Relaxed surfaces of HgTe3MnO12 (P2/c)

Miller indices refer to the conventional cell with roughly a = 5.1 Å, b = 9.0 Å, c = 10.3 Å, beta = 86.6°. A slab's termination, or an adsorbate's site, needn't be the most stable one. Unless it was free, the lattice is the bulk crystal's, which may come from another functional.

A (001) slab with H2O added as an adsorbate (2 H, 4 Hg, 4 Mn, 49 O and 12 Te atoms, net moment 12 μB), relaxed in r2SCAN+U with the first 21 atoms held:
71
Lattice="8.9551 0 0 0 10.2234 0 0 0 24.5938" pbc="T T F"
Hg 0.356 10.028 6.635
O 7.652 0.949 7.229
O 2.253 0.814 7.297
O 4.981 5.598 7.347
O 7.784 6 7.336
O 0.545 8.018 7.271
O 4.951 0.467 7.364
O 0.499 3.026 7.361
O 3.305 3.337 7.429
O 6.714 3.406 7.423
O 2.244 5.866 7.376
O 3.271 8.463 7.39
O 6.749 8.544 7.403
Mn 7.964 2.449 8.4
Te 6.539 5.019 8.385
Mn 7.949 7.479 8.412
Te 6.483 10.111 8.439
Te 1.92 2.442 8.458
Te 3.566 4.948 8.475
Te 1.968 7.443 8.451
Te 3.521 10.049 8.476
O 3.22 1.42 9.51
O 6.724 1.457 9.45
O 0.467 1.715 9.452
O 7.825 4.01 9.506
O 5.049 4.38 9.545
O 6.744 6.582 9.484
O 0.479 6.877 9.472
O 2.131 9.12 9.493
O 7.876 9.17 9.458
O 2.208 4.016 9.574
O 3.284 6.552 9.555
O 4.997 9.453 9.556
Hg 0.019 4.808 11.021
Hg 8.944 9.933 11.059
O 6.768 0.454 12.55
O 5.719 3.053 12.53
O 3.959 5.262 12.499
O 3.921 0.126 12.582
O 1.122 0.482 12.603
O 8.479 2.717 12.57
O 2.222 3.041 12.573
O 1.129 5.604 12.568
O 6.803 5.607 12.56
O 2.222 8.165 12.621
O 5.666 8.164 12.565
O 8.474 7.844 12.655
Mn 1 2.097 13.649
Te 7.026 2.073 13.606
Te 2.455 4.614 13.61
Te 5.427 4.65 13.574
Te 6.986 7.245 13.645
Mn 1.036 7.239 13.679
Te 2.415 9.727 13.728
Te 5.401 9.761 13.652
O 2.229 1.134 14.674
O 5.674 1.161 14.678
O 1.219 3.636 14.729
O 6.721 3.697 14.711
O 3.989 4.015 14.683
O 2.242 6.189 14.656
O 5.689 6.225 14.696
O 8.444 1.541 14.766
O 8.439 6.607 14.799
O 1.181 8.72 14.774
O 6.715 8.812 14.75
O 3.971 9.145 14.784
Hg 8.521 4.845 15.857
H 8.483 2.321 16.173
O 8.587 2.972 16.955
H 0.544 2.83 17.246

A (001) slab with H2O added as an adsorbate (2 H, 4 Hg, 4 Mn, 49 O and 12 Te atoms, net moment 12 μB), relaxed in r2SCAN+U with the first 21 atoms held:
71
Lattice="8.9551 0 0 0 10.2234 0 0 0 24.5938" pbc="T T F"
Hg 0.356 10.028 6.635
O 7.652 0.949 7.229
O 2.253 0.814 7.297
O 4.981 5.598 7.347
O 7.784 6 7.336
O 0.545 8.018 7.271
O 4.951 0.467 7.364
O 0.499 3.026 7.361
O 3.305 3.337 7.429
O 6.714 3.406 7.423
O 2.244 5.866 7.376
O 3.271 8.463 7.39
O 6.749 8.544 7.403
Mn 7.964 2.449 8.4
Te 6.539 5.019 8.385
Mn 7.949 7.479 8.412
Te 6.483 10.111 8.439
Te 1.92 2.442 8.458
Te 3.566 4.948 8.475
Te 1.968 7.443 8.451
Te 3.521 10.049 8.476
O 3.22 1.42 9.51
O 6.725 1.457 9.451
O 0.466 1.715 9.452
O 7.823 4.009 9.509
O 5.05 4.381 9.544
O 6.745 6.582 9.484
O 0.479 6.878 9.472
O 2.131 9.12 9.493
O 7.877 9.17 9.456
O 2.209 4.016 9.573
O 3.284 6.553 9.554
O 4.997 9.453 9.556
Hg 0.008 4.818 11.019
Hg 8.945 9.921 11.062
O 5.678 3.055 12.474
O 3.918 5.259 12.475
O 6.774 5.611 12.533
O 3.918 0.105 12.583
O 6.774 0.442 12.571
O 1.1 0.464 12.622
O 8.455 2.666 12.586
O 2.196 3.032 12.553
O 1.116 5.607 12.561
O 2.208 8.155 12.628
O 5.666 8.157 12.572
O 8.463 7.838 12.664
Te 5.395 4.657 13.537
Mn 1.023 2.103 13.642
Te 6.958 2.093 13.574
Te 2.426 4.614 13.615
Mn 1.019 7.232 13.691
Te 6.982 7.227 13.656
Te 2.408 9.713 13.733
Te 5.391 9.741 13.663
O 2.243 1.14 14.657
O 5.646 1.165 14.666
O 1.186 3.632 14.698
O 6.692 3.697 14.654
O 3.972 4.003 14.653
O 2.237 6.191 14.654
O 5.662 6.215 14.678
O 8.407 1.531 14.816
O 8.426 6.565 14.792
O 1.17 8.717 14.783
O 6.705 8.8 14.762
O 3.96 9.135 14.794
H 8.385 2.046 15.696
Hg 8.447 4.909 16.019
O 8.366 3.132 16.972
H 0.219 3.022 17.488

A (001) slab with NH3 added as an adsorbate (3 H, 4 Hg, 4 Mn, 1 N, 48 O and 12 Te atoms, net moment 12 μB), relaxed in r2SCAN+U with the first 21 atoms held:
72
Lattice="8.9551 0 0 0 10.2234 0 0 0 24.5938" pbc="T T F"
Hg 0.356 10.028 6.635
O 7.652 0.949 7.229
O 2.253 0.814 7.297
O 4.981 5.598 7.347
O 7.784 6 7.336
O 0.545 8.018 7.271
O 4.951 0.467 7.364
O 0.499 3.026 7.361
O 3.305 3.337 7.429
O 6.714 3.406 7.423
O 2.244 5.866 7.376
O 3.271 8.463 7.39
O 6.749 8.544 7.403
Mn 7.964 2.449 8.4
Te 6.539 5.019 8.385
Mn 7.949 7.479 8.412
Te 6.483 10.111 8.439
Te 1.92 2.442 8.458
Te 3.566 4.948 8.475
Te 1.968 7.443 8.451
Te 3.521 10.049 8.476
O 3.22 1.421 9.509
O 6.727 1.455 9.452
O 0.467 1.715 9.451
O 7.822 4.006 9.508
O 5.048 4.383 9.546
O 6.748 6.579 9.486
O 0.479 6.877 9.472
O 2.129 9.122 9.491
O 7.873 9.166 9.46
O 2.205 4.018 9.572
O 3.284 6.553 9.555
O 4.996 9.454 9.557
Hg 0.019 4.817 11.019
Hg 8.939 9.945 11.057
O 6.728 0.473 12.526
O 5.681 3.067 12.515
O 3.917 5.281 12.51
O 6.763 5.625 12.54
O 3.883 0.148 12.578
O 1.098 0.511 12.607
O 8.454 2.742 12.552
O 2.187 3.071 12.586
O 1.11 5.635 12.573
O 8.447 7.863 12.641
O 2.188 8.196 12.622
O 5.627 8.181 12.55
Te 7.002 2.093 13.587
Te 2.415 4.635 13.635
Te 5.394 4.662 13.563
Te 6.953 7.262 13.622
Te 5.372 9.783 13.635
Mn 0.961 2.125 13.661
Mn 1.01 7.264 13.678
Te 2.384 9.758 13.737
O 2.197 1.161 14.689
O 5.652 1.18 14.668
O 8.412 1.543 14.738
O 1.164 3.666 14.745
O 6.693 3.716 14.695
O 3.962 4.039 14.696
O 2.21 6.218 14.673
O 5.67 6.241 14.688
O 6.688 8.83 14.733
O 8.412 6.626 14.779
O 1.155 8.74 14.784
O 3.947 9.173 14.784
Hg 8.469 4.948 15.92
H 8.448 2.441 16.316
N 8.484 3.165 17.064
H 0.393 3.041 17.582
H 7.691 3.057 17.685

A (001) slab with NH3 added as an adsorbate (3 H, 4 Hg, 4 Mn, 1 N, 48 O and 12 Te atoms, net moment 12 μB), relaxed in r2SCAN+U with the first 21 atoms held:
72
Lattice="8.9551 0 0 0 10.2234 0 0 0 24.5938" pbc="T T F"
Hg 0.356 10.028 6.635
O 7.652 0.949 7.229
O 2.253 0.814 7.297
O 4.981 5.598 7.347
O 7.784 6 7.336
O 0.545 8.018 7.271
O 4.951 0.467 7.364
O 0.499 3.026 7.361
O 3.305 3.337 7.429
O 6.714 3.406 7.423
O 2.244 5.866 7.376
O 3.271 8.463 7.39
O 6.749 8.544 7.403
Mn 7.964 2.449 8.4
Te 6.539 5.019 8.385
Mn 7.949 7.479 8.412
Te 6.483 10.111 8.439
Te 1.92 2.442 8.458
Te 3.566 4.948 8.475
Te 1.968 7.443 8.451
Te 3.521 10.049 8.476
O 3.22 1.42 9.51
O 6.724 1.457 9.45
O 0.466 1.714 9.451
O 7.826 4.011 9.505
O 5.05 4.38 9.545
O 6.743 6.582 9.484
O 0.479 6.877 9.472
O 2.131 9.12 9.493
O 7.876 9.17 9.457
O 2.208 4.016 9.574
O 3.284 6.552 9.555
O 4.997 9.452 9.556
Hg 0.015 4.806 11.025
Hg 8.939 9.936 11.058
O 6.742 0.453 12.547
O 5.696 3.048 12.539
O 3.94 5.261 12.52
O 3.905 0.129 12.588
O 1.112 0.484 12.6
O 8.463 2.721 12.563
O 2.209 3.043 12.584
O 1.12 5.608 12.572
O 6.779 5.601 12.564
O 2.211 8.167 12.627
O 5.643 8.161 12.569
O 8.456 7.841 12.655
Te 7.016 2.072 13.605
Te 2.431 4.609 13.627
Te 5.408 4.642 13.588
Te 6.966 7.24 13.64
Mn 0.976 2.1 13.654
Mn 1.022 7.24 13.679
Te 2.398 9.731 13.731
Te 5.385 9.762 13.654
O 2.208 1.134 14.68
O 5.666 1.156 14.687
O 8.431 1.521 14.744
O 1.179 3.643 14.731
O 6.707 3.692 14.718
O 3.97 4.016 14.705
O 2.221 6.19 14.668
O 5.681 6.22 14.708
O 8.426 6.604 14.79
O 1.164 8.721 14.776
O 6.698 8.805 14.751
O 3.955 9.148 14.79
Hg 8.493 4.92 15.927
H 8.502 2.408 16.311
N 8.566 3.13 17.063
H 0.498 3.018 17.54
H 7.804 3.003 17.719

A (001) slab (4 Hg, 4 Mn, 48 O and 12 Te atoms, net moment 12 μB), relaxed in r2SCAN+U with the first 21 atoms held:
68
Lattice="8.9551 0 0 0 10.2234 0 0 0 24.5938" pbc="T T F"
Hg 0.356 10.028 6.635
O 7.652 0.949 7.229
O 2.253 0.814 7.297
O 4.981 5.598 7.347
O 7.784 6 7.336
O 0.545 8.018 7.271
O 4.951 0.467 7.364
O 0.499 3.026 7.361
O 3.305 3.337 7.429
O 6.714 3.406 7.423
O 2.244 5.866 7.376
O 3.271 8.463 7.39
O 6.749 8.544 7.403
Mn 7.964 2.449 8.4
Te 6.539 5.019 8.385
Mn 7.949 7.479 8.412
Te 6.483 10.111 8.439
Te 1.92 2.442 8.458
Te 3.566 4.948 8.475
Te 1.968 7.443 8.451
Te 3.521 10.049 8.476
O 6.725 1.458 9.45
O 3.22 1.421 9.509
O 0.467 1.717 9.454
O 7.829 4.011 9.504
O 5.049 4.38 9.545
O 6.744 6.581 9.485
O 0.479 6.875 9.472
O 2.13 9.121 9.492
O 7.874 9.169 9.456
O 2.209 4.015 9.575
O 3.284 6.551 9.556
O 4.996 9.453 9.556
Hg 0.026 4.796 11.028
Hg 8.939 9.934 11.06
O 3.919 0.128 12.547
O 6.758 0.49 12.517
O 3.97 5.275 12.531
O 5.68 8.177 12.535
O 1.137 0.496 12.584
O 8.499 2.789 12.636
O 2.241 3.048 12.636
O 5.746 3.083 12.583
O 1.094 5.561 12.627
O 6.834 5.607 12.595
O 8.486 7.854 12.613
O 2.224 8.151 12.602
Te 7.048 2.063 13.634
Te 2.482 4.619 13.646
Te 5.444 4.68 13.614
Te 6.999 7.285 13.635
Te 5.401 9.779 13.619
Mn 1.004 2.058 13.687
Mn 1.019 7.25 13.674
Te 2.428 9.712 13.703
O 2.252 1.101 14.667
O 5.665 1.166 14.665
O 8.468 1.484 14.732
O 4.014 4.043 14.725
O 2.217 6.187 14.681
O 5.699 6.266 14.7
O 1.18 8.729 14.749
O 6.725 8.86 14.715
O 3.985 9.129 14.744
O 6.711 3.69 14.795
O 8.425 6.705 14.809
O 1.316 3.56 14.858
Hg 8.606 4.694 15.452
